Relaxed point defects in Sc2Zr2N3 (C2/m)

Each is one defect in a periodic cell, named by the atoms that it adds and removes. Nearby atoms may have rearranged, and its site needn't be the most stable one. Unless it was free, the lattice is the bulk crystal's, which may come from another functional.

One N vacancy (N26Sc18Zr18), relaxed in r2SCAN:
62
Lattice="0 -9.7113 0 -6.701 4.8557 5.1294 -9.3438 0 -5.9535" pbc="T T T"
Zr -8.411 -6.492 -3.915
Zr -8.411 -3.219 -3.915
Zr -8.37 0 -3.817
Zr -11.624 -6.465 -2.587
Zr -11.624 -3.246 -2.587
Zr -11.61 0 -2.604
Zr -6.268 -8.089 -2.314
Zr -6.289 -4.856 -2.321
Zr -6.268 -1.622 -2.314
N -13.061 -4.856 -2.012
N -13.037 -1.616 -2.008
N -13.037 1.616 -2.008
N -7.696 -6.468 -1.734
N -7.696 -3.243 -1.734
N -7.694 0 -1.727
N -2.347 -8.09 -1.457
N -2.346 -4.856 -1.462
N -2.347 -1.621 -1.457
Sc -14.491 -3.179 -1.417
Sc -14.53 0 -1.388
Sc -14.491 3.179 -1.417
Sc -9.189 -4.856 -1.115
Sc -9.181 -1.622 -1.109
Sc -9.181 1.622 -1.109
Sc -3.836 -6.471 -0.846
Sc -3.836 -3.241 -0.846
Sc -3.814 0 -0.846
N -10.701 -3.235 -0.555
N -10.701 3.235 -0.555
N -10.691 0 -0.543
N -5.354 -4.856 -0.282
N -5.344 -1.621 -0.269
N -5.344 1.621 -0.269
N 0 -6.482 0
Sc -12.231 -4.856 0.021
N 0 -3.229 0
Sc -12.208 -1.615 0.022
Sc -12.208 1.615 0.022
Sc -6.864 -6.478 0.285
Sc -6.864 -3.233 0.285
Sc -6.856 0 0.291
Sc -1.553 -8.034 0.593
Sc -1.515 -4.856 0.564
N -13.698 -3.235 0.632
Sc -1.553 -1.677 0.593
N -13.698 0 0.638
N -13.698 3.235 0.632
N -8.351 -4.856 0.902
N -8.348 -1.612 0.91
N -8.348 1.612 0.91
N -3.008 -6.472 1.184
N -3.008 -3.239 1.184
N -2.984 0 1.188
Zr -9.777 -3.233 1.49
Zr -9.756 0 1.497
Zr -9.777 3.233 1.49
Zr -4.434 -4.856 1.78
Zr -4.42 -1.609 1.763
Zr -4.42 1.609 1.763
Zr -7.675 -4.856 2.993
Zr -7.634 -1.637 3.091
Zr -7.634 1.637 3.091
